Relaxed structures from a DFT study of one Kr atom in organosilicate glass (SiCOH) with one methyl group to three Si (modelled as Si30C10O55H30)

They can include metastable forms, forms that only their symmetry keeps from distorting, and reference structures, such as a clean host or a free molecule. Many lattices were held, and may come from another functional. Learned potentials proposed many of the starting structures, and made any amorphous part.

A cell of the film with one added Kr (10 C, 30 H, 1 Kr, 55 O and 30 Si atoms), relaxed in r2SCAN+rVV10:
126
Lattice="12.0529 -0.1665 0.149 -0.1665 11.8521 0.194 0.1479 0.1981 12.4905" pbc="T T T"
O 10.414 0.052 0.255
O 3.845 9.203 0.512
C 8.262 9.492 0.584
H 9.342 9.637 0.644
O 4.231 1.125 0.704
H 2.986 3.945 0.67
Si 2.654 1.526 0.779
Si 8.712 5.372 0.779
H 7.786 10.372 1.019
O 5.556 7.287 1.137
O 6.642 2.084 1.198
H 1.337 3.549 1.196
H 10.187 7.293 1.189
H 7.992 8.632 1.202
C 2.391 3.27 1.297
O 9.308 2.097 1.437
Si 10.123 0.729 1.693
Si 5.456 1.125 1.732
H 2.683 6.421 1.745
Si 4.357 8.232 1.716
O 1.894 0.49 1.808
O 7.965 4.303 1.754
C 9.682 6.541 1.802
Si 7.917 2.72 1.975
O 5.88 11.481 2.157
H 2.692 3.422 2.338
H 10.447 5.964 2.333
C 2.951 7.26 2.394
O 11.487 1.053 2.506
H 9.07 7.055 2.55
H 2.078 7.913 2.485
O 9.036 11.563 2.721
Si 0.741 0.442 2.945
O 4.993 9.115 2.93
O 4.901 1.648 3.173
H 11.693 7.705 3.188
H 3.18 6.864 3.386
Si 5.74 10.446 3.407
O 7.781 2.364 3.532
O 0.133 10.775 3.498
Kr 5.21 4.79 3.65
O 7.231 10.101 3.952
Si 8.612 10.929 4.142
O 1.259 1.168 4.288
C 11.735 7.884 4.264
H 0.683 7.784 4.468
Si 4.95 0.961 4.649
O 9.766 9.924 4.62
O 4.904 11.203 4.588
H 11.014 7.215 4.745
Si 11.372 9.631 4.676
O 8.575 0.304 4.996
Si 7.789 1.728 5.005
O 3.644 1.383 5.455
O 6.253 1.49 5.459
H 6.42 7.833 5.49
H 1.846 3.933 5.598
Si 2.039 1.479 5.679
O 8.535 2.789 5.942
H 6.927 6.207 5.984
H 5.21 6.636 5.979
C 6.215 7.014 6.187
O 11.825 9.939 6.199
C 1.543 3.136 6.286
H 0.455 3.18 6.401
O 1.696 0.357 6.795
H 11.957 6.689 7.063
H 1.993 3.33 7.264
Si 8.937 3.21 7.437
O 9.727 4.619 7.407
H 0.731 5.456 7.62
Si 11.334 10.097 7.725
C 0.039 6.275 7.831
Si 6.342 7.575 7.925
O 3.2 10.325 7.917
O 10.511 11.471 7.911
O 9.892 2.058 8.073
O 10.388 8.857 8.12
O 7.77 8.331 8.156
O 5.16 8.64 8.244
Si 1.919 11.259 8.223
O 8.118 0.074 8.285
O 7.586 3.322 8.315
H 3.665 4.675 8.302
Si 9.653 0.526 8.546
O 0.621 10.307 8.496
Si 10.486 5.465 8.592
H 0.5 6.933 8.574
O 6.217 6.304 8.941
Si 4.464 9.944 8.866
O 5.451 11.226 8.867
Si 9.165 8.21 8.957
H 3.108 6.163 9.085
O 9.519 6.647 9.146
O 2.436 0.296 9.347
C 3.597 5.199 9.262
Si 6.754 11.833 9.589
Si 7.166 2.995 9.849
O 10.687 4.44 9.828
H 2.962 4.604 9.927
O 6.642 1.471 9.967
Si 5.283 5.433 9.95
O 9.849 0.428 10.153
O 5.983 3.996 10.252
O 9.034 8.986 10.37
O 3.963 9.617 10.363
H 1.379 7.999 10.64
O 0.237 0.371 10.668
Si 1.828 0.27 10.85
O 8.479 3.204 10.781
O 7.184 10.873 10.804
Si 9.986 3.726 11.088
Si 10.912 0.857 11.288
O 6.628 8.381 11.284
O 10.949 2.468 11.432
O 5.21 6.195 11.395
Si 7.824 9.491 11.353
H 2.584 7.031 11.515
C 1.984 7.945 11.553
O 2.28 1.533 11.742
Si 3.04 9.449 11.683
O 2.08 10.76 11.797
Si 6.313 7.076 12.185
O 9.904 4.783 12.302
O 7.702 6.273 12.378
H 1.295 7.871 12.4

A cell of the film with one added Kr (10 C, 30 H, 1 Kr, 55 O and 30 Si atoms), relaxed in r2SCAN+rVV10:
126
Lattice="12.0529 -0.1665 0.149 -0.1665 11.8521 0.194 0.1479 0.1981 12.4905" pbc="T T T"
O 10.338 0.057 0.223
O 3.821 9.111 0.516
H 2.923 3.944 0.564
C 8.305 9.448 0.586
O 4.199 1.132 0.661
Si 8.719 5.359 0.728
H 9.379 9.624 0.653
Si 2.623 1.532 0.757
H 7.801 10.299 1.048
O 6.633 2.054 1.139
O 5.68 7.325 1.12
C 2.373 3.286 1.246
H 1.312 3.557 1.201
H 10.218 7.24 1.19
H 8.059 8.56 1.171
O 9.289 2.129 1.421
H 2.81 6.33 1.576
Si 10.08 0.744 1.662
Si 5.429 1.127 1.685
O 7.896 4.312 1.666
Si 4.413 8.171 1.709
O 1.88 0.513 1.814
C 9.686 6.493 1.787
Si 7.878 2.734 1.927
O 5.822 11.473 2.12
H 2.736 3.47 2.262
H 10.428 5.898 2.328
C 3.138 7.02 2.358
O 11.456 1.053 2.458
H 9.069 7.013 2.526
H 2.263 7.566 2.723
O 8.982 11.595 2.699
Si 0.702 0.451 2.925
O 4.967 9.103 2.93
O 4.89 1.694 3.117
H 11.563 7.775 3.08
H 3.539 6.426 3.185
Si 5.688 10.459 3.387
O 7.724 2.417 3.492
O 0.092 10.781 3.461
O 7.179 10.151 3.955
Si 8.563 10.978 4.13
C 11.611 7.901 4.163
O 1.182 1.168 4.286
H 0.544 7.741 4.352
O 4.83 11.238 4.539
Si 4.901 1.001 4.591
H 10.862 7.241 4.614
Si 11.32 9.644 4.636
O 9.723 9.987 4.622
O 8.536 0.367 4.968
Si 7.733 1.781 4.965
O 3.591 1.446 5.379
O 6.2 1.516 5.416
H 6.349 7.744 5.462
H 1.703 3.925 5.627
Si 1.993 1.479 5.66
O 8.459 2.85 5.909
H 5.455 6.306 5.992
H 7.222 6.303 6.011
Kr 2.806 7.73 5.963
C 6.335 6.924 6.187
O 11.818 9.91 6.155
C 1.463 3.107 6.315
H 0.38 3.108 6.481
O 1.727 0.326 6.765
H 11.926 6.655 7.016
H 1.949 3.306 7.275
Si 8.909 3.219 7.405
O 9.705 4.624 7.389
H 0.723 5.446 7.591
Si 11.339 10.075 7.685
C 0.024 6.262 7.795
Si 6.369 7.545 7.916
O 3.227 10.321 7.935
O 10.516 11.452 7.871
O 9.874 2.041 7.976
O 10.397 8.837 8.089
O 7.778 8.329 8.166
O 5.172 8.606 8.204
Si 1.929 11.239 8.208
O 8.115 0.055 8.267
O 7.584 3.318 8.321
H 3.679 4.664 8.323
O 0.631 10.279 8.45
Si 9.653 0.519 8.489
H 0.489 6.942 8.516
Si 10.48 5.454 8.575
O 6.238 6.286 8.945
Si 9.183 8.204 8.949
Si 4.48 9.892 8.877
O 5.474 11.167 8.927
H 3.129 6.153 9.106
O 9.528 6.64 9.149
O 2.403 0.281 9.339
C 3.617 5.189 9.283
Si 6.779 11.818 9.602
O 10.689 4.413 9.797
Si 7.178 2.982 9.856
H 2.982 4.596 9.95
O 6.642 1.46 9.957
Si 5.306 5.426 9.966
O 9.868 0.455 10.093
O 6.008 3.992 10.281
O 9.08 8.998 10.355
O 3.958 9.515 10.356
O 0.216 0.28 10.698
H 1.288 8.016 10.662
Si 1.814 0.231 10.849
O 8.502 3.167 10.777
O 7.259 10.903 10.833
Si 10.01 3.698 11.069
O 6.662 8.407 11.237
Si 10.906 0.837 11.264
Si 7.875 9.497 11.347
O 10.989 2.448 11.406
O 5.238 6.216 11.398
H 2.492 6.994 11.474
C 1.921 7.925 11.551
O 2.23 1.514 11.731
Si 3.029 9.39 11.68
O 2.122 10.738 11.792
Si 6.371 7.1 12.145
O 9.93 4.755 12.282
O 7.766 6.296 12.285
H 1.26 7.852 12.422

A cell of the film with one added Kr (10 C, 30 H, 1 Kr, 55 O and 30 Si atoms), relaxed in r2SCAN+rVV10:
126
Lattice="12.0529 -0.1665 0.149 -0.1665 11.8521 0.194 0.1479 0.1981 12.4905" pbc="T T T"
O 10.399 0.071 0.243
O 3.84 9.138 0.517
H 2.87 3.989 0.56
C 8.275 9.521 0.584
O 4.262 1.226 0.702
Si 8.77 5.408 0.743
H 9.353 9.664 0.664
Si 2.671 1.563 0.765
H 10.177 7.395 0.985
H 7.795 10.41 0.998
O 5.66 7.318 1.135
O 6.681 2.183 1.19
C 2.345 3.309 1.24
H 1.273 3.533 1.19
H 7.988 8.672 1.209
O 9.343 2.147 1.437
Si 10.142 0.767 1.678
Si 5.49 1.23 1.727
H 2.767 6.417 1.738
C 9.762 6.642 1.661
Si 4.433 8.221 1.723
O 1.944 0.529 1.822
O 8.045 4.38 1.782
Si 7.963 2.793 1.98
H 10.595 6.117 2.135
O 5.907 11.581 2.146
H 2.692 3.511 2.259
H 9.193 7.15 2.444
O 11.524 1.074 2.466
C 3.147 7.142 2.465
O 9.052 11.617 2.72
H 2.304 7.741 2.824
Si 0.77 0.48 2.94
O 5.04 9.182 2.891
H 11.735 7.762 3.145
O 4.941 1.768 3.167
H 3.555 6.585 3.315
Si 5.753 10.527 3.381
O 7.804 2.423 3.532
O 0.158 10.815 3.499
O 7.233 10.187 3.958
Kr 11.146 4.05 4.075
Si 8.628 10.99 4.143
C 11.729 7.921 4.225
O 1.258 1.218 4.291
H 0.653 7.793 4.472
O 4.882 11.281 4.539
Si 4.958 1.038 4.624
O 9.778 9.976 4.612
H 10.975 7.257 4.66
Si 11.382 9.666 4.659
O 8.609 0.368 4.998
Si 7.802 1.78 5.001
O 3.653 1.463 5.43
O 6.267 1.524 5.449
H 6.418 7.772 5.474
Si 2.049 1.487 5.688
H 1.819 3.937 5.779
O 8.523 2.846 5.949
H 7.014 6.182 5.987
H 5.274 6.513 5.977
C 6.257 6.95 6.18
O 11.839 9.944 6.186
C 1.532 3.089 6.409
H 0.445 3.111 6.545
O 1.761 0.305 6.754
H 11.967 6.668 7.029
H 1.996 3.21 7.393
Si 8.943 3.239 7.445
O 9.735 4.646 7.415
H 0.758 5.463 7.623
Si 11.345 10.102 7.71
C 0.061 6.283 7.814
Si 6.368 7.541 7.916
O 3.219 10.285 7.936
O 10.524 11.48 7.891
O 9.899 2.069 8.049
O 10.398 8.863 8.1
O 7.795 8.297 8.151
O 5.193 8.619 8.218
Si 1.944 11.233 8.213
O 8.129 0.083 8.281
O 7.601 3.345 8.336
H 3.692 4.617 8.347
Si 9.667 0.537 8.527
H 0.52 6.969 8.533
O 0.63 10.304 8.484
Si 10.515 5.476 8.597
O 6.23 6.283 8.945
Si 4.493 9.906 8.871
O 5.468 11.2 8.885
Si 9.189 8.214 8.956
H 3.12 6.114 9.101
O 9.566 6.66 9.179
O 2.444 0.286 9.332
C 3.62 5.16 9.296
Si 6.768 11.838 9.588
O 10.72 4.431 9.814
Si 7.192 2.996 9.869
O 6.644 1.477 9.96
H 2.993 4.57 9.973
Si 5.306 5.425 9.975
O 9.885 0.44 10.13
O 6.021 4.001 10.301
O 9.064 9.018 10.355
O 3.998 9.551 10.365
H 1.346 7.991 10.649
O 0.261 0.336 10.693
Si 1.857 0.248 10.845
O 8.521 3.177 10.784
O 7.214 10.896 10.811
Si 10.026 3.715 11.079
Si 10.939 0.854 11.278
O 6.673 8.391 11.26
Si 7.857 9.512 11.347
O 11.002 2.465 11.416
O 5.231 6.221 11.403
H 2.556 6.998 11.49
C 1.971 7.921 11.546
O 2.316 1.513 11.73
Si 3.056 9.404 11.675
O 2.126 10.737 11.779
Si 6.364 7.088 12.167
O 9.947 4.775 12.288
O 7.742 6.259 12.325
H 1.301 7.851 12.41

A cell of the film with one added Kr (10 C, 30 H, 1 Kr, 55 O and 30 Si atoms), relaxed in r2SCAN+rVV10:
126
Lattice="11.9381 -0.1924 -0.2767 -0.1928 12.2302 -0.2485 -0.2786 -0.251 11.684" pbc="T T T"
Si 3.562 7.656 -0.199
C 9.134 9.707 -0.218
O 3.012 9.177 -0.087
O 5.818 3.091 0.016
O 1.289 11.126 -0.009
O 3.371 4.139 0.075
O 0.783 4.552 0.12
O 2.406 6.601 0.183
Si 7.434 10.208 0.245
H 0.084 1.556 0.311
Si 4.256 2.805 0.333
Si 2.205 5.072 0.715
O 10.337 5.082 0.694
H 9.772 9.73 0.667
O 7.739 4.694 0.828
O 4.819 7.404 0.766
O 7.424 11.633 1.054
C 0.602 1.412 1.262
H 1.497 2.039 1.253
O 6.804 9.098 1.253
Si 0.867 11.898 1.347
H 11.726 7.688 1.597
H 9.462 2.192 1.673
Si 9.122 4.638 1.679
O 11.569 10.866 1.726
O 4.152 2.475 1.941
Si 5.781 8.027 1.882
H -0.043 1.782 2.065
H 1.428 8.435 2.264
C 9.45 2.991 2.423
O 6.49 1.436 2.549
O 6.606 6.825 2.545
O 2.068 11.867 2.472
Si 6.864 -0.124 2.643
C 2.211 5.008 2.554
O 5.286 11.281 2.623
C 0.407 8.338 2.654
H 10.419 2.998 2.932
H 2.065 3.984 2.912
O 8.977 5.742 2.873
Si 11.673 9.766 2.925
H 3.166 5.37 2.955
H 1.414 5.634 2.967
O 4.859 8.713 3.026
Si 5.255 2.321 3.103
H 8.686 2.735 3.163
O 5.878 3.752 3.541
H 0.447 7.658 3.513
O 10.158 9.605 3.464
Si 7.767 6.521 3.613
Si 4.853 10.163 3.723
O 7.613 11.861 3.695
Si 2.096 11.416 4.037
O 8.317 7.887 4.253
O 3.384 10.467 4.29
O 0.726 10.609 4.347
O 4.606 1.658 4.429
Si 9.39 8.985 4.731
O 7.123 5.655 4.821
O 5.961 10.204 4.918
Si 6.263 4.311 5.011
Si 7.316 11.096 5.092
H 10.221 5.226 5.153
O 2.427 0.469 5.275
Kr 10.858 1.079 5.463
O 8.578 10.173 5.467
Si 3.733 1.299 5.745
O 10.473 8.343 5.723
O 7.198 3.197 5.78
O 4.881 4.612 5.814
C 10.157 5.518 6.206
O 7.269 -0.081 6.538
O 3.295 2.642 6.537
H 9.1 5.613 6.472
O 0.713 7.104 6.45
Si 11.053 7.082 6.547
O 4.634 0.375 6.723
H 10.576 4.701 6.806
O 2.407 5.089 6.841
Si 3.734 4.16 6.88
H 7.42 9.03 7.281
Si 7.4 3.065 7.391
Si 1.88 6.518 7.41
Si 6.051 0.39 7.505
O 3.171 7.506 7.46
O 6.379 1.917 7.939
O 6.995 4.526 7.949
O 8.879 2.744 7.968
O 10.942 7.485 8.127
O 5.601 6.683 8.28
C 7.631 9.376 8.296
H 2.198 9.693 8.332
H 8.494 10.045 8.252
O 4.394 4.313 8.364
O 5.796 11.641 8.533
Si 4.349 7.679 8.562
O 4.838 9.203 8.573
Si 5.747 5.143 8.761
H 1.195 11.063 8.806
O 1.217 6.415 8.904
H 7.917 8.491 8.874
Si 6.113 10.114 9.024
C 2.03 10.426 9.124
H 2.92 11.055 9.19
H 10.468 0.458 9.438
H 8.722 0.158 9.491
Si 9.155 2.541 9.586
Si -0.026 7.218 9.62
C 9.53 0.772 9.907
H 3.659 1.393 9.922
O 3.761 7.177 9.97
O 10.357 3.52 10.063
O 6.076 5.006 10.333
O 11.101 6.042 10.323
O 7.797 2.963 10.375
O 0.425 8.525 10.453
O 6.172 10.131 10.646
Si 1.554 9.677 10.735
H 9.309 10.117 10.721
H 9.585 0.562 10.98
H 2.383 0.912 11.049
C 3.446 1.148 10.969
Si 10.986 4.62 11.073
H 8.865 8.437 11.065
H 4.022 0.251 11.225
Si 6.722 3.813 11.234

A cell of the film with one added Kr (10 C, 30 H, 1 Kr, 55 O and 30 Si atoms), relaxed in r2SCAN+rVV10:
126
Lattice="11.9381 -0.1924 -0.2767 -0.1928 12.2302 -0.2485 -0.2786 -0.251 11.684" pbc="T T T"
Si 3.573 7.67 -0.198
C 9.145 9.731 -0.228
O 3.026 9.191 -0.086
O 5.825 3.094 0.003
O 1.3 11.139 -0.008
O 3.383 4.156 0.078
O 0.792 4.569 0.118
O 2.418 6.616 0.194
Si 7.443 10.223 0.239
H 0.074 1.568 0.327
Si 4.263 2.816 0.326
Si 2.214 5.085 0.718
O 10.34 5.088 0.689
H 9.787 9.767 0.655
O 7.745 4.691 0.83
O 4.838 7.419 0.757
O 7.427 11.649 1.044
H 1.506 2.049 1.241
C 0.61 1.425 1.269
O 6.821 9.112 1.251
Si 0.876 11.91 1.348
H 11.72 7.696 1.594
H 9.484 2.194 1.663
Si 9.131 4.637 1.677
O 11.578 10.874 1.722
O 4.162 2.479 1.932
Si 5.798 8.039 1.877
H -0.019 1.795 2.084
H 1.426 8.438 2.25
C 9.466 2.99 2.416
O 6.624 6.837 2.537
O 2.076 11.879 2.474
Si 6.872 -0.115 2.639
O 6.5 1.446 2.554
C 2.214 5.012 2.557
C 0.408 8.344 2.647
O 5.293 11.291 2.62
H 10.436 3.001 2.926
H 2.078 3.984 2.908
O 8.986 5.738 2.875
Si 11.681 9.773 2.921
H 3.163 5.382 2.963
H 1.408 5.625 2.97
O 4.873 8.722 3.021
Si 5.26 2.329 3.099
H 8.703 2.727 3.155
O 5.877 3.762 3.539
H 0.451 7.663 3.505
O 10.166 9.619 3.463
Si 7.778 6.526 3.61
Si 4.862 10.171 3.719
O 7.624 11.862 3.688
Si 2.104 11.422 4.037
O 8.335 7.889 4.25
O 3.392 10.472 4.285
O 0.733 10.615 4.343
O 4.606 1.665 4.423
Si 9.401 8.993 4.729
O 7.124 5.666 4.816
O 5.968 10.214 4.915
Si 6.265 4.322 5.008
Si 7.325 11.103 5.087
H 10.213 5.231 5.176
O 2.434 0.473 5.28
Kr 10.786 0.992 5.453
O 8.584 10.177 5.465
Si 3.74 1.306 5.743
O 10.487 8.357 5.721
O 7.2 3.208 5.776
O 4.885 4.623 5.815
C 10.147 5.539 6.225
O 7.28 -0.071 6.53
O 3.304 2.648 6.537
H 9.09 5.651 6.484
O 0.717 7.105 6.45
Si 11.059 7.097 6.551
O 4.647 0.383 6.718
H 10.553 4.726 6.839
O 2.41 5.091 6.846
Si 3.74 4.167 6.882
H 7.421 9.024 7.277
Si 7.407 3.075 7.387
Si 1.884 6.522 7.412
Si 6.064 0.397 7.499
O 3.175 7.51 7.457
O 6.391 1.924 7.936
O 7.001 4.536 7.946
O 8.888 2.758 7.961
O 10.956 7.509 8.129
H 8.499 10.038 8.243
O 5.606 6.691 8.282
C 7.634 9.373 8.291
H 2.202 9.696 8.333
O 4.402 4.32 8.365
O 5.809 11.646 8.525
Si 4.351 7.687 8.561
O 4.84 9.211 8.569
Si 5.755 5.151 8.761
H 1.193 11.063 8.805
O 1.222 6.423 8.906
H 7.917 8.489 8.872
Si 6.119 10.118 9.018
C 2.033 10.432 9.123
H 2.92 11.067 9.182
H 10.486 0.473 9.426
H 8.741 0.167 9.467
Si 9.169 2.551 9.577
Si -0.018 7.231 9.623
C 9.544 0.781 9.892
H 3.651 1.418 9.91
O 3.76 7.187 9.968
O 10.371 3.529 10.056
O 6.089 5.014 10.332
O 11.104 6.054 10.32
O 7.812 2.973 10.37
O 0.437 8.533 10.462
O 6.178 10.136 10.64
Si 1.565 9.688 10.738
H 9.311 10.139 10.704
H 9.594 0.565 10.964
H 2.378 0.935 11.039
C 3.442 1.168 10.956
Si 10.993 4.63 11.069
H 8.884 8.458 11.063
H 4.015 0.267 11.205
Si 6.732 3.817 11.23

A cell of the film with one added Kr (10 C, 30 H, 1 Kr, 55 O and 30 Si atoms), relaxed in r2SCAN+rVV10:
126
Lattice="11.9381 -0.1924 -0.2767 -0.1928 12.2302 -0.2485 -0.2786 -0.251 11.684" pbc="T T T"
Si 3.571 7.637 -0.206
C 9.137 9.68 -0.223
O 3.02 9.157 -0.079
O 1.292 11.105 -0.007
O 5.822 3.144 0.098
O 3.337 4.075 0.07
O 0.772 4.544 0.096
H 0.062 1.52 0.247
O 2.423 6.568 0.163
Si 7.44 10.19 0.243
Si 4.269 2.785 0.372
Si 2.196 5.044 0.699
O 10.369 5.132 0.719
H 9.77 9.686 0.667
O 7.773 4.756 0.799
O 4.831 7.382 0.755
O 7.439 11.617 1.048
H 1.505 2.029 1.124
C 0.605 1.414 1.19
O 6.808 9.083 1.253
Si 0.858 11.908 1.328
H 9.475 2.228 1.633
H 11.681 7.712 1.584
Si 9.138 4.674 1.675
O 11.553 10.892 1.714
Si 5.778 8.016 1.878
H -0.013 1.83 1.992
O 4.145 2.471 1.981
H 1.393 8.457 2.209
C 9.44 3.012 2.398
O 6.499 1.428 2.527
C 2.194 4.994 2.539
O 2.056 11.894 2.456
Si 6.872 -0.132 2.63
O 6.595 6.818 2.56
C 0.383 8.361 2.625
O 5.29 11.276 2.6
H 10.393 3.003 2.939
H 2.031 3.974 2.903
H 3.153 5.344 2.94
H 1.405 5.635 2.943
O 8.985 5.763 2.88
Si 11.66 9.789 2.911
O 4.844 8.713 3.006
Si 5.277 2.309 3.115
H 8.65 2.743 3.104
O 5.902 3.74 3.55
H 0.442 7.678 3.481
O 10.15 9.631 3.465
Si 7.768 6.532 3.619
Si 4.846 10.164 3.701
O 7.609 11.86 3.691
Si 2.091 11.433 4.017
O 8.307 7.907 4.245
O 3.377 10.48 4.262
O 0.72 10.629 4.329
O 4.659 1.623 4.447
Si 9.383 9.001 4.728
O 7.144 5.656 4.829
O 5.95 10.202 4.899
Si 6.281 4.314 5.016
Si 7.301 11.097 5.086
H 10.197 5.215 5.192
O 2.431 0.485 5.257
O 8.567 10.182 5.471
Si 3.743 1.295 5.742
O 10.466 8.349 5.711
O 7.205 3.2 5.794
O 4.895 4.633 5.805
C 10.153 5.528 6.24
O 0.711 7.113 6.434
O 7.239 -0.08 6.527
O 3.31 2.659 6.496
H 9.101 5.629 6.525
Si 11.054 7.097 6.543
O 4.603 0.369 6.756
H 10.584 4.724 6.849
O 2.409 5.097 6.811
Si 3.739 4.174 6.857
H 7.425 9.023 7.281
Si 7.394 3.059 7.406
Si 1.879 6.522 7.39
O 3.17 7.511 7.448
Si 6.035 0.386 7.511
O 6.361 1.915 7.94
O 8.866 2.724 7.991
O 6.992 4.522 7.964
O 10.958 7.515 8.119
O 4.385 4.319 8.348
O 5.6 6.684 8.267
C 7.634 9.368 8.297
H 2.207 9.687 8.335
H 8.498 10.035 8.256
O 5.804 11.637 8.54
Si 4.348 7.681 8.55
O 4.839 9.204 8.565
Kr 0.858 2.234 8.689
Si 5.736 5.145 8.757
H 1.19 11.043 8.819
O 1.216 6.408 8.883
H 7.917 8.482 8.875
Si 6.117 10.107 9.024
C 2.035 10.415 9.131
H 2.918 11.056 9.194
H 10.387 0.411 9.5
H 8.633 0.166 9.561
Si 9.117 2.531 9.615
Si -0.02 7.215 9.608
C 9.461 0.761 9.966
H 3.782 1.317 9.974
O 3.761 7.177 9.958
O 10.299 3.525 10.106
O 6.045 5.017 10.334
O 11.095 6.034 10.293
O 7.745 2.96 10.376
O 0.44 8.505 10.459
O 6.174 10.116 10.646
Si 1.565 9.66 10.741
H 9.321 10.097 10.729
H 9.509 0.565 11.042
C 3.563 1.082 11.022
H 8.862 8.415 11.047
H 2.516 0.783 11.086
Si 10.975 4.629 11.075
Si 6.711 3.845 11.247
H 4.187 0.226 11.308

A cell of the film with one added Kr (10 C, 30 H, 1 Kr, 55 O and 30 Si atoms), relaxed in r2SCAN+rVV10:
126
Lattice="11.9381 -0.1924 -0.2767 -0.1928 12.2302 -0.2485 -0.2786 -0.251 11.684" pbc="T T T"
Si 3.569 7.652 -0.19
C 9.139 9.708 -0.217
O 3.019 9.172 -0.074
O 5.822 3.084 0.03
O 1.292 11.118 0.002
O 3.374 4.131 0.087
O 0.787 4.551 0.129
O 2.415 6.595 0.195
Si 7.439 10.203 0.25
H 0.084 1.549 0.313
Si 4.26 2.797 0.345
Si 2.21 5.066 0.725
O 10.341 5.082 0.704
H 9.779 9.737 0.668
O 7.745 4.688 0.835
O 4.833 7.399 0.767
O 7.426 11.63 1.056
H 1.5 2.036 1.25
C 0.605 1.409 1.264
O 6.815 9.093 1.262
Si 0.868 11.896 1.354
H 11.697 7.686 1.598
H 9.479 2.186 1.67
Si 9.128 4.63 1.687
O 11.568 10.865 1.732
Si 5.791 8.02 1.887
O 4.155 2.465 1.952
H -0.039 1.782 2.067
H 1.406 8.422 2.245
C 9.458 2.981 2.424
O 2.069 11.866 2.479
Si 6.87 -0.132 2.648
O 6.495 1.429 2.561
C 2.215 5.003 2.565
O 6.614 6.818 2.552
C 0.391 8.331 2.647
O 5.29 11.274 2.627
H 10.424 2.989 2.94
H 2.066 3.979 2.922
O 8.981 5.729 2.886
Si 11.671 9.761 2.928
H 3.17 5.362 2.965
H 1.419 5.63 2.978
O 4.866 8.705 3.03
Si 5.259 2.312 3.113
H 8.69 2.717 3.158
H 0.437 7.649 3.505
O 10.158 9.611 3.475
O 5.881 3.744 3.551
Si 7.772 6.513 3.623
Si 4.857 10.155 3.726
O 7.62 11.849 3.699
Si 2.098 11.407 4.042
O 8.326 7.879 4.259
O 3.387 10.458 4.29
O 0.73 10.597 4.348
O 4.608 1.648 4.439
Si 9.393 8.982 4.739
O 7.123 5.651 4.83
O 5.963 10.2 4.923
Si 6.265 4.305 5.02
Si 7.319 11.09 5.098
H 10.207 5.226 5.173
O 2.43 0.457 5.285
Kr 10.842 0.974 5.457
O 8.577 10.165 5.478
O 10.48 8.343 5.729
Si 3.733 1.291 5.754
O 7.201 3.192 5.79
O 4.881 4.602 5.823
C 10.15 5.523 6.226
O 7.269 -0.084 6.54
O 3.286 2.634 6.542
H 9.094 5.625 6.497
O 0.714 7.097 6.457
Si 11.056 7.083 6.557
O 4.635 0.371 6.736
H 10.568 4.707 6.827
O 2.406 5.08 6.847
Si 3.732 4.151 6.887
H 7.423 9.011 7.291
Si 7.404 3.059 7.401
Si 1.881 6.51 7.416
Si 6.055 0.383 7.512
O 3.173 7.498 7.465
O 6.383 1.91 7.948
O 8.883 2.738 7.977
O 6.996 4.519 7.96
O 10.951 7.491 8.136
O 5.601 6.674 8.289
C 7.634 9.362 8.304
H 2.2 9.683 8.343
H 8.498 10.03 8.256
O 4.394 4.303 8.37
O 5.804 11.632 8.538
Si 4.349 7.672 8.568
O 4.841 9.196 8.575
Si 5.746 5.133 8.77
H 1.198 11.053 8.819
O 1.22 6.408 8.91
H 7.92 8.481 8.887
Si 6.117 10.104 9.03
C 2.034 10.417 9.136
H 2.924 11.047 9.199
H 8.747 0.146 9.465
H 10.49 0.46 9.48
Si 9.159 2.533 9.595
Si -0.021 7.213 9.629
C 9.533 0.763 9.915
H 3.668 1.384 9.932
O 3.759 7.175 9.976
O 10.359 3.511 10.077
O 6.074 4.996 10.342
O 11.101 6.035 10.325
O 7.799 2.956 10.381
O 0.433 8.514 10.468
Si 1.56 9.669 10.748
O 6.173 10.118 10.652
H 9.309 10.118 10.72
H 9.55 0.546 10.989
C 3.452 1.141 10.979
H 2.388 0.906 11.055
Si 10.988 4.615 11.082
H 8.875 8.436 11.07
H 4.025 0.243 11.238
Si 6.725 3.805 11.243
